Relaxed structures from a DFT study of CoCp(CO)2 adsorbed on 4H-SiC(0001), with one OH on each top Si atom

They can include metastable forms and reference structures, such as a clean host or a free molecule. Learned potentials proposed many of the starting structures, and made any amorphous part.

A slab (C55CoH29O14Si48), relaxed in r2SCAN+rVV10 with the first 36 atoms held:
147
Lattice="10.6518 0 0 -5.3259 9.2248 0 0 0 32" pbc="T T F"
H 0 0 5
H 5.326 0 5
H 2.663 1.538 5
H 7.989 1.538 5
H 0 3.075 5
H 5.326 3.075 5
H -2.663 4.613 5
H 2.663 4.613 5
H 0 6.15 5
H 5.326 6.15 5
H -2.663 7.688 5
H 2.663 7.688 5
C 0 0 6.098
C 5.326 0 6.098
C 2.663 1.537 6.098
C 7.989 1.537 6.098
C 0 3.075 6.098
C 5.326 3.075 6.098
C -2.663 4.612 6.098
C 2.663 4.612 6.098
C 0 6.15 6.098
C 5.326 6.15 6.098
C -2.663 7.687 6.098
C 2.663 7.687 6.098
Si 3.551 0 6.729
Si 8.877 0 6.729
Si 0.888 1.537 6.729
Si 6.213 1.537 6.729
Si -1.775 3.075 6.729
Si 3.551 3.075 6.729
Si 0.888 4.612 6.729
Si 6.213 4.612 6.729
Si -1.775 6.15 6.729
Si 3.551 6.15 6.729
Si -4.438 7.687 6.729
Si 0.888 7.687 6.729
C 3.551 0.001 8.617
C 8.877 0.001 8.617
C 0.888 1.536 8.617
C 6.214 1.536 8.617
C -1.775 3.076 8.617
C 3.55 3.076 8.617
C 0.888 4.611 8.617
C 6.213 4.611 8.617
C -1.775 6.151 8.617
C 3.55 6.151 8.617
C -4.438 7.686 8.616
C 0.888 7.686 8.617
Si 2.663 1.539 9.246
Si 7.989 1.538 9.246
Si 0 3.073 9.246
Si 5.325 3.073 9.246
Si -2.663 4.614 9.245
Si 2.663 4.614 9.246
Si 0 6.148 9.246
Si 5.326 6.148 9.245
Si -2.663 7.689 9.246
Si 2.663 7.689 9.247
Si -5.325 9.223 9.245
Si 0 9.223 9.247
C 2.663 1.542 11.129
C 7.989 1.541 11.13
C 0 3.071 11.129
C 5.325 3.07 11.129
C -2.663 4.617 11.128
C 2.663 4.617 11.129
C 0 6.145 11.13
C 5.326 6.146 11.128
C -2.662 7.692 11.129
C 2.662 7.692 11.131
C 0 9.22 11.131
C 5.327 9.22 11.128
Si 1.775 0.006 11.764
Si 7.101 0.007 11.768
Si 4.438 1.531 11.765
Si 9.765 1.53 11.762
Si 1.775 3.081 11.764
Si 7.101 3.081 11.762
Si -0.888 4.606 11.765
Si 4.438 4.606 11.764
Si -3.551 6.157 11.761
Si 1.775 6.156 11.765
Si -0.887 7.68 11.765
Si 4.438 7.681 11.763
C -3.546 6.168 13.65
C 1.78 0.017 13.657
C 7.107 0.018 13.664
C 4.443 1.52 13.658
C 9.771 1.52 13.652
C 1.781 3.092 13.655
C 7.105 3.092 13.651
C -0.883 4.595 13.658
C 4.443 4.596 13.655
C 1.78 6.166 13.656
C -0.882 7.669 13.657
C 4.443 7.67 13.654
Si 2.674 1.558 14.267
Si 8.002 1.563 14.263
Si 0.012 3.054 14.263
Si 5.337 3.056 14.263
Si -2.655 4.633 14.26
Si 2.675 4.631 14.267
Si 0.012 6.128 14.271
Si 5.338 6.13 14.263
Si -2.651 7.705 14.262
Si 2.676 7.704 14.264
Si -5.315 9.205 14.264
Si 0.01 9.205 14.268
O 2.765 1.635 15.916
O 8.129 1.655 15.907
O 0.116 2.975 15.913
O 5.44 2.99 15.909
O -2.572 4.705 15.906
O 2.781 4.695 15.914
O 0.141 6.06 15.916
O 5.464 6.066 15.909
O -2.543 7.782 15.912
O 2.795 7.772 15.914
O -5.233 9.114 15.916
O 0.085 9.114 15.92
H 1.972 2.028 16.314
H -0.693 2.621 16.317
H 4.632 2.655 16.329
H 1.986 5.059 16.334
H 7.284 5.095 16.303
H -3.344 8.137 16.327
H 1.975 8.058 16.344
H -0.719 8.717 16.297
H 4.644 8.663 16.289
H 7.411 2.133 16.353
H -0.625 5.688 16.379
H 4.704 5.671 16.362
H 6.495 0.605 17.872
H 9.154 0.771 18.233
O -1.06 4.765 18.61
O 5.441 4.716 18.651
C 7.006 0.901 18.776
C -1.881 3.998 18.866
C 6.288 3.973 18.89
C 8.397 0.985 18.97
Co 7.543 2.867 19.259
C 6.379 1.344 19.99
H 5.315 1.423 20.148
C 8.633 1.461 20.311
H 9.603 1.647 20.744
C 7.387 1.649 20.952
H 7.226 1.997 21.959

A slab (C55CoH29O14Si48), relaxed in r2SCAN+rVV10 with the first 36 atoms held:
147
Lattice="10.6518 0 0 -5.3259 9.2248 0 0 0 32" pbc="T T F"
H 0 0 5
H 5.326 0 5
H 2.663 1.538 5
H 7.989 1.538 5
H 0 3.075 5
H 5.326 3.075 5
H -2.663 4.613 5
H 2.663 4.613 5
H 0 6.15 5
H 5.326 6.15 5
H -2.663 7.688 5
H 2.663 7.688 5
C 0 0 6.098
C 5.326 0 6.098
C 2.663 1.537 6.098
C 7.989 1.537 6.098
C 0 3.075 6.098
C 5.326 3.075 6.098
C -2.663 4.612 6.098
C 2.663 4.612 6.098
C 0 6.15 6.098
C 5.326 6.15 6.098
C -2.663 7.687 6.098
C 2.663 7.687 6.098
Si 3.551 0 6.729
Si 8.877 0 6.729
Si 0.888 1.537 6.729
Si 6.213 1.537 6.729
Si -1.775 3.075 6.729
Si 3.551 3.075 6.729
Si 0.888 4.612 6.729
Si 6.213 4.612 6.729
Si -1.775 6.15 6.729
Si 3.551 6.15 6.729
Si -4.438 7.687 6.729
Si 0.888 7.687 6.729
C 3.551 0.001 8.617
C 8.877 0.001 8.617
C 0.888 1.536 8.617
C 6.213 1.536 8.617
C -1.775 3.076 8.617
C 3.551 3.076 8.617
C 0.888 4.612 8.617
C 6.214 4.611 8.617
C -1.775 6.151 8.617
C 3.551 6.151 8.617
C -4.438 7.686 8.617
C 0.888 7.686 8.617
Si 2.663 1.539 9.246
Si 7.989 1.539 9.246
Si 0 3.074 9.246
Si 5.326 3.073 9.246
Si -2.663 4.614 9.246
Si 2.663 4.614 9.246
Si 0 6.149 9.247
Si 5.326 6.149 9.246
Si -2.662 7.689 9.247
Si 2.663 7.689 9.246
Si -5.326 9.223 9.246
Si 0 9.223 9.247
C 2.663 1.542 11.128
C 7.989 1.542 11.128
C 0 3.071 11.129
C 5.326 3.071 11.129
C -2.663 4.617 11.129
C 2.663 4.617 11.129
C 0 6.146 11.132
C 5.326 6.146 11.129
C -2.662 7.692 11.131
C 2.664 7.691 11.129
C 0 9.22 11.13
C 5.326 9.22 11.129
Si 1.775 0.007 11.763
Si 7.103 0.007 11.763
Si 4.439 1.531 11.763
Si 9.765 1.532 11.763
Si 1.775 3.081 11.764
Si 7.101 3.081 11.765
Si -0.888 4.606 11.764
Si 4.438 4.607 11.762
Si -3.551 6.156 11.764
Si 1.776 6.157 11.765
Si -0.888 7.682 11.769
Si 4.439 7.681 11.764
C 1.78 0.018 13.653
C 7.108 0.017 13.651
C 4.444 1.521 13.654
C 9.77 1.521 13.653
C 1.781 3.092 13.656
C 7.106 3.091 13.658
C -0.882 4.595 13.654
C 4.443 4.597 13.652
C -3.546 6.165 13.655
C 1.781 6.167 13.658
C -0.883 7.672 13.666
C 4.444 7.67 13.658
Si 2.676 1.557 14.262
Si 8.002 1.557 14.267
Si 0.012 3.054 14.266
Si 5.336 3.058 14.264
Si -2.651 4.631 14.264
Si 2.676 4.631 14.263
Si 0.012 6.128 14.266
Si 5.338 6.129 14.265
Si -2.656 7.707 14.267
Si 2.675 7.709 14.266
Si -5.314 9.207 14.261
Si 0.015 9.209 14.264
O 2.807 1.619 15.907
O 8.136 1.619 15.911
O 0.112 2.984 15.913
O 5.43 3 15.911
O -2.541 4.706 15.914
O 2.786 4.703 15.912
O 0.101 6.027 15.917
O 5.431 6.049 15.915
O -2.596 7.787 15.915
O 2.755 7.799 15.918
O -5.203 9.133 15.912
O 0.18 9.156 15.907
H -0.68 2.601 16.324
H 4.625 2.648 16.323
H 1.973 5.029 16.328
H 7.295 5.025 16.331
H -0.672 5.577 16.296
H 4.639 5.654 16.313
H -3.395 8.193 16.291
H 1.983 8.264 16.283
H 4.645 8.784 16.328
H 7.355 1.948 16.382
H 2.021 1.951 16.367
H -0.609 8.942 16.428
H -1.804 6.896 17.971
H 0.863 7.073 18.08
O 6.623 1.861 18.587
C -1.217 7.169 18.835
C 5.827 1.08 18.876
O 2.461 1.712 18.884
C 0.183 7.276 18.892
C 3.342 0.988 19.044
Co -0.676 9.136 19.308
C -1.732 7.574 20.115
C 0.54 7.734 20.211
H -2.777 7.626 20.378
H 1.544 7.933 20.551
C -0.642 7.881 20.978
H -0.707 8.204 22.004

A slab (C55CoH29O14Si48), relaxed in r2SCAN+rVV10 with the first 36 atoms held:
147
Lattice="10.6518 0 0 -5.3259 9.2248 0 0 0 32" pbc="T T F"
H 0 0 5
H 5.326 0 5
H 2.663 1.538 5
H 7.989 1.538 5
H 0 3.075 5
H 5.326 3.075 5
H -2.663 4.613 5
H 2.663 4.613 5
H 0 6.15 5
H 5.326 6.15 5
H -2.663 7.688 5
H 2.663 7.688 5
C 0 0 6.098
C 5.326 0 6.098
C 2.663 1.537 6.098
C 7.989 1.537 6.098
C 0 3.075 6.098
C 5.326 3.075 6.098
C -2.663 4.612 6.098
C 2.663 4.612 6.098
C 0 6.15 6.098
C 5.326 6.15 6.098
C -2.663 7.687 6.098
C 2.663 7.687 6.098
Si 3.551 0 6.729
Si 8.877 0 6.729
Si 0.888 1.537 6.729
Si 6.213 1.537 6.729
Si -1.775 3.075 6.729
Si 3.551 3.075 6.729
Si 0.888 4.612 6.729
Si 6.213 4.612 6.729
Si -1.775 6.15 6.729
Si 3.551 6.15 6.729
Si -4.438 7.687 6.729
Si 0.888 7.687 6.729
C 3.551 0 8.617
C 8.877 0.001 8.617
C 0.888 1.536 8.616
C 6.214 1.536 8.617
C -1.775 3.076 8.617
C 3.551 3.076 8.617
C 0.888 4.611 8.617
C 6.214 4.611 8.617
C -1.775 6.15 8.617
C 3.551 6.151 8.617
C -4.438 7.686 8.617
C 0.888 7.686 8.617
Si 2.664 1.538 9.246
Si 7.989 1.539 9.247
Si 0 3.072 9.245
Si 5.326 3.072 9.246
Si -2.663 4.613 9.246
Si 2.663 4.614 9.245
Si 0 6.148 9.246
Si 5.326 6.148 9.246
Si -2.663 7.688 9.247
Si 2.663 7.689 9.245
Si -5.326 9.223 9.246
Si 0 9.222 9.246
C 2.664 1.54 11.129
C 7.989 1.542 11.131
C 0.001 3.069 11.128
C 5.326 3.069 11.13
C -2.663 4.616 11.13
C 2.663 4.617 11.127
C 0 6.145 11.129
C 5.326 6.145 11.129
C -2.663 7.691 11.131
C 2.663 7.691 11.128
C 0 9.219 11.13
C 5.326 9.221 11.129
Si 1.775 0.006 11.765
Si 7.101 0.006 11.765
Si 4.439 1.529 11.766
Si 9.764 1.531 11.765
Si 1.777 3.08 11.762
Si 7.101 3.081 11.767
Si -0.886 4.605 11.762
Si 4.438 4.604 11.762
Si -3.551 6.154 11.765
Si 1.776 6.156 11.763
Si -0.887 7.68 11.766
Si 4.438 7.682 11.761
C 1.78 0.016 13.658
C 7.106 0.016 13.655
C 4.445 1.518 13.658
C 9.769 1.522 13.659
C 1.783 3.09 13.651
C 7.106 3.092 13.662
C -0.881 4.594 13.651
C 4.443 4.594 13.652
C -3.547 6.165 13.659
C 1.781 6.166 13.655
C -0.883 7.669 13.659
C 4.443 7.673 13.65
Si 2.676 1.556 14.264
Si 8.001 1.556 14.269
Si 0.016 3.056 14.263
Si 5.336 3.055 14.267
Si -2.648 4.632 14.264
Si 2.675 4.631 14.262
Si 0.013 6.128 14.265
Si 5.333 6.131 14.257
Si -2.653 7.705 14.265
Si 2.676 7.707 14.264
Si -5.315 9.206 14.265
Si 0.013 9.201 14.271
O 2.777 1.634 15.914
O 8.102 1.624 15.917
O 0.166 2.995 15.905
O 5.412 2.97 15.921
O -2.497 4.697 15.908
O 2.784 4.71 15.912
O 0.115 6.053 15.913
O 5.394 6.056 15.906
O -2.565 7.774 15.914
O 2.78 7.785 15.913
O -5.219 9.126 15.915
O 0.137 9.13 15.917
H 1.984 2.023 16.319
H 7.294 1.963 16.331
H 4.614 2.559 16.295
H 1.976 5.054 16.326
H -0.685 5.676 16.315
H 4.568 5.703 16.278
H 1.978 8.147 16.322
H -3.348 8.181 16.316
H 4.607 8.807 16.314
H -0.626 2.719 16.39
H 7.43 5.114 16.397
H -0.623 8.734 16.37
H 5.696 4.373 17.941
H 5.745 7.048 18.171
O -0.922 7.688 18.616
O -0.886 3.482 18.683
C 5.968 4.939 18.82
C -1.622 4.334 18.926
C 5.993 6.34 18.946
C -1.652 6.838 18.881
Co -2.744 5.577 19.285
C 6.429 4.389 20.066
H 6.548 3.337 20.275
C 6.454 6.659 20.273
H -4.054 7.656 20.659
C 6.686 5.453 20.977
H 7.033 5.356 21.993

A slab (C55CoH29O14Si48), relaxed in r2SCAN+rVV10 with the first 36 atoms held:
147
Lattice="10.6518 0 0 -5.3259 9.2248 0 0 0 32" pbc="T T F"
H 0 0 5
H 5.326 0 5
H 2.663 1.538 5
H 7.989 1.538 5
H 0 3.075 5
H 5.326 3.075 5
H -2.663 4.613 5
H 2.663 4.613 5
H 0 6.15 5
H 5.326 6.15 5
H -2.663 7.688 5
H 2.663 7.688 5
C 0 0 6.098
C 5.326 0 6.098
C 2.663 1.537 6.098
C 7.989 1.537 6.098
C 0 3.075 6.098
C 5.326 3.075 6.098
C -2.663 4.612 6.098
C 2.663 4.612 6.098
C 0 6.15 6.098
C 5.326 6.15 6.098
C -2.663 7.687 6.098
C 2.663 7.687 6.098
Si 3.551 0 6.729
Si 8.877 0 6.729
Si 0.888 1.537 6.729
Si 6.213 1.537 6.729
Si -1.775 3.075 6.729
Si 3.551 3.075 6.729
Si 0.888 4.612 6.729
Si 6.213 4.612 6.729
Si -1.775 6.15 6.729
Si 3.551 6.15 6.729
Si -4.438 7.687 6.729
Si 0.888 7.687 6.729
C 3.551 0.001 8.616
C 8.877 0.001 8.617
C 0.888 1.536 8.617
C 6.214 1.537 8.617
C -1.775 3.076 8.617
C 3.551 3.076 8.617
C 0.888 4.612 8.617
C 6.214 4.612 8.617
C -1.775 6.151 8.617
C 3.551 6.151 8.617
C -4.438 7.686 8.617
C 0.888 7.686 8.617
Si 2.664 1.539 9.245
Si 7.989 1.539 9.246
Si 0 3.074 9.245
Si 5.326 3.074 9.247
Si -2.663 4.614 9.245
Si 2.664 4.614 9.247
Si 0 6.149 9.246
Si 5.326 6.149 9.247
Si -2.662 7.689 9.245
Si 2.663 7.689 9.247
Si -5.326 9.223 9.246
Si 0.001 9.223 9.246
C 2.664 1.542 11.128
C 7.989 1.542 11.13
C 0.001 3.071 11.128
C 5.326 3.072 11.13
C -2.662 4.616 11.128
C 2.664 4.617 11.13
C 0.001 6.146 11.129
C 5.326 6.146 11.13
C -2.662 7.692 11.127
C 2.663 7.692 11.13
C 0.001 9.221 11.13
C 5.326 9.221 11.129
Si 1.776 0.006 11.762
Si 7.102 0.006 11.765
Si 4.439 1.532 11.764
Si 9.765 1.532 11.763
Si 1.776 3.082 11.764
Si 7.101 3.081 11.765
Si -0.887 4.606 11.763
Si 4.439 4.607 11.767
Si -3.549 6.157 11.761
Si 1.776 6.156 11.765
Si -0.887 7.681 11.764
Si 4.438 7.682 11.766
C -3.542 6.167 13.649
C 1.782 0.017 13.652
C 7.107 0.017 13.658
C 4.444 1.522 13.655
C 9.77 1.524 13.654
C 1.781 3.092 13.654
C 7.107 3.092 13.659
C -0.881 4.596 13.654
C 4.445 4.599 13.66
C 1.78 6.167 13.656
C -0.883 7.671 13.657
C 4.444 7.674 13.66
Si 2.675 1.558 14.262
Si 8.003 1.556 14.263
Si 0.013 3.058 14.264
Si 5.337 3.057 14.266
Si -2.649 4.633 14.26
Si 2.674 4.632 14.271
Si 0.012 6.131 14.266
Si 5.341 6.135 14.262
Si -2.652 7.707 14.262
Si 2.674 7.705 14.269
Si -5.312 9.211 14.263
Si 0.012 9.206 14.265
O 2.779 1.635 15.913
O 8.126 1.625 15.911
O 0.117 2.994 15.913
O 5.421 2.962 15.918
O -2.564 4.721 15.911
O 2.776 4.689 15.913
O 0.11 6.064 15.913
O 5.506 6.081 15.903
O -2.574 7.797 15.916
O 2.777 7.769 15.916
O 0.111 9.13 15.915
O -5.175 9.169 15.909
H 7.32 1.939 16.346
H 1.982 2.014 16.318
H -0.677 2.63 16.334
H 4.605 2.592 16.295
H 7.294 5.141 16.282
H -0.668 5.666 16.331
H 1.971 8.106 16.336
H -3.368 8.22 16.283
H -0.685 8.752 16.32
H 1.979 5.023 16.353
H 4.708 5.894 16.422
H 4.66 8.956 16.384
H 5.903 4.143 17.901
H -3.478 6.503 18.177
O 4.01 8.982 18.596
O 1.867 5.473 18.694
C 5.944 4.754 18.791
C 2.954 5.778 18.923
C 6.606 5.987 18.936
C 4.234 7.885 18.868
Co 4.563 6.254 19.271
C 5.269 4.483 20.03
H 4.648 3.622 20.224
C 6.357 6.471 20.271
H -3.934 7.406 20.671
C 5.561 5.524 20.957
H 5.206 5.596 21.972
